Relaxed structures from a DFT study of Ge on Al's site in Al2O3 (R-3c)

They can include metastable forms, forms that only their symmetry keeps from distorting, and reference structures, such as a clean host or a free molecule. Many lattices were held, and may come from another functional. Learned potentials proposed many of the starting structures, and made any amorphous part.

A supercell with the defect (75 Al, 1 Ge and 114 O atoms, net moment 1 μB), relaxed in HSE06:
190
Lattice="4.7596 10.9917 -4.3321 7.1393 -9.6178 -4.3321 -11.8989 -1.374 -4.3321" pbc="T T T"
Al -0.001 0 -11.072
Al 0.003 -2.746 -10.588
Al -2.379 1.374 -10.586
Al 2.38 1.374 -10.593
O 1.458 0.001 -9.753
O 4.03 1.261 -9.753
O 1.651 2.859 -9.753
O -3.108 -5.378 -9.745
O -0.92 -4.116 -9.744
O -3.107 -2.858 -9.749
O 1.653 -2.858 -9.749
O -0.728 -1.261 -9.75
O 4.03 -1.262 -9.75
O -3.299 0 -9.746
O 6.215 0 -9.749
O -0.728 1.263 -9.75
O -3.108 2.858 -9.744
O -0.922 4.12 -9.749
O -3.107 5.379 -9.743
Al -4.758 -5.495 -8.902
Al 0.006 -5.488 -8.896
Al -2.377 -1.374 -8.906
Al 2.379 -1.372 -8.91
Al 7.137 -1.372 -8.906
Al -4.756 2.748 -8.902
Al 0.002 2.747 -8.91
Al 4.758 2.746 -8.91
Al -2.376 6.861 -8.897
Al -4.765 -8.249 -8.416
Al -2.376 -4.123 -8.424
Al 2.38 -4.119 -8.422
Al -4.756 0.001 -8.425
Al 0.002 0 -8.424
Al 4.758 0.002 -8.424
Al 9.518 0.004 -8.424
Al -2.378 4.12 -8.422
Al 2.379 4.12 -8.424
Al -4.752 8.242 -8.416
O -3.837 -9.619 -7.586
O -6.413 -8.354 -7.574
O -1.653 -8.356 -7.586
O -4.029 -6.763 -7.585
O 0.731 -6.756 -7.574
O -6.214 -5.5 -7.58
O -1.456 -5.494 -7.578
O 3.295 -5.491 -7.577
O -4.023 -4.241 -7.581
O 0.729 -4.233 -7.58
O 5.488 -4.232 -7.58
O -6.372 -2.657 -7.588
O -1.653 -2.638 -7.583
O 3.111 -2.638 -7.582
O 7.866 -2.634 -7.581
O -3.834 -1.375 -7.582
O 0.918 -1.386 -7.596
O 5.681 -1.372 -7.582
O 10.444 -1.363 -7.581
O -6.413 -0.115 -7.585
O -1.649 -0.112 -7.582
O 3.105 -0.116 -7.59
O 7.87 -0.113 -7.583
O -4.029 1.485 -7.58
O 0.727 1.491 -7.591
O 5.501 1.488 -7.596
O 10.245 1.485 -7.577
O -1.46 2.748 -7.581
O 3.307 2.747 -7.591
O 8.061 2.748 -7.58
O -6.199 2.76 -7.575
O -4.024 4.014 -7.577
O 0.72 4.02 -7.597
O 5.489 4.012 -7.582
O -6.408 5.612 -7.58
O -1.651 5.606 -7.58
O 3.107 5.606 -7.582
O -3.837 6.866 -7.574
O 0.922 6.872 -7.583
O -6.407 8.136 -7.585
O -1.649 8.129 -7.577
O -4.03 9.731 -7.586
Al -7.139 -6.872 -6.736
Al -2.379 -6.869 -6.74
Al 2.378 -6.869 -6.735
Al -4.744 -2.758 -6.74
Al -0.003 -2.75 -6.742
Al 4.762 -2.747 -6.738
Al 9.52 -2.73 -6.74
Al -7.097 1.386 -6.718
Al -2.38 1.371 -6.738
Al 2.38 1.374 -6.737
Al 7.143 1.372 -6.742
Al -4.758 5.497 -6.735
Al 0 5.5 -6.742
Al 4.757 5.497 -6.738
Al -2.38 9.617 -6.74
Al 2.376 -9.617 -6.256
Al -4.759 -5.5 -6.256
Al 0 -5.497 -6.254
Al 4.745 -5.492 -6.255
Al -2.385 -1.375 -6.261
Al 2.379 -1.387 -6.271
Al 7.143 -1.378 -6.261
Al -4.748 2.758 -6.255
Al -0.011 2.755 -6.271
Al 4.771 2.754 -6.271
Al -2.381 6.87 -6.254
Al 2.382 6.875 -6.261
Al 7.143 6.855 -6.255
Al -7.124 -1.398 -6.247
Al -9.506 2.774 -6.247
O 1.599 0.081 -5.472
O 3.889 1.344 -5.471
O 1.652 2.696 -5.472
O 4.024 -9.73 -5.411
O 1.649 -8.131 -5.417
O 6.395 -8.129 -5.392
O -0.922 -6.871 -5.417
O 3.832 -6.869 -5.411
O -3.107 -5.609 -5.418
O 1.649 -5.607 -5.41
O 6.404 -5.604 -5.413
O -5.485 -4.015 -5.411
O -0.729 -4.013 -5.414
O 4.029 -4.012 -5.411
O -8.057 -2.763 -5.392
O -3.302 -2.75 -5.417
O 1.456 -2.753 -5.416
O 6.22 -2.753 -5.419
O -10.249 -1.483 -5.433
O -5.484 -1.489 -5.413
O -0.74 -1.497 -5.419
O 4.034 -1.496 -5.421
O -7.87 0.11 -5.433
O -3.115 0.111 -5.419
O 6.426 0.107 -5.419
O -10.439 1.373 -5.433
O -5.675 1.377 -5.413
O -0.932 1.376 -5.421
O -7.857 2.648 -5.392
O -3.11 2.638 -5.411
O 6.415 2.637 -5.415
O -5.485 4.237 -5.411
O -0.732 4.237 -5.416
O 4.037 4.241 -5.42
O -3.301 5.497 -5.411
O 1.454 5.511 -5.419
O 6.219 5.495 -5.411
O -0.731 6.76 -5.414
O 4.033 6.763 -5.419
O 6.41 8.348 -5.413
O 1.649 8.356 -5.417
O 3.832 9.615 -5.413
Al 4.75 -8.243 -4.564
Al -2.381 -4.125 -4.574
Al 2.378 -4.125 -4.57
Al -9.519 0 -4.579
Al -4.759 -0.002 -4.569
Al -0.034 -0.014 -4.585
Al 4.789 -0.022 -4.585
Al -2.381 4.124 -4.57
Al 2.384 4.158 -4.585
Al 4.758 8.244 -4.569
Al 2.377 -6.871 -4.09
Al -4.762 -2.751 -4.092
Al -0.001 -2.752 -4.093
Al 4.762 -2.755 -4.088
Al -7.141 1.381 -4.084
Al -2.387 1.375 -4.088
Al -0.003 5.499 -4.093
Al 4.764 5.501 -4.088
Ge 2.38 1.373 -3.983
O 0.727 -1.259 -3.253
O -6.222 0.001 -3.254
O -1.495 -0.023 -3.255
O 0.926 4.121 -3.253
O 3.107 5.427 -3.256
O 3.108 -5.392 -3.245
O 0.921 -4.123 -3.248
O -1.652 -2.863 -3.249
O 3.11 -2.882 -3.243
O -4.041 -1.265 -3.248
O 3.384 -0.138 -3.224
O -4.036 1.262 -3.248
O 0.568 1.26 -3.224
O -1.671 2.869 -3.243
O 3.187 3 -3.224
Al -2.396 -1.382 -2.408
Al 2.369 -1.417 -2.386
Al -0.032 2.778 -2.386
Al -0.029 -0.001 -1.915
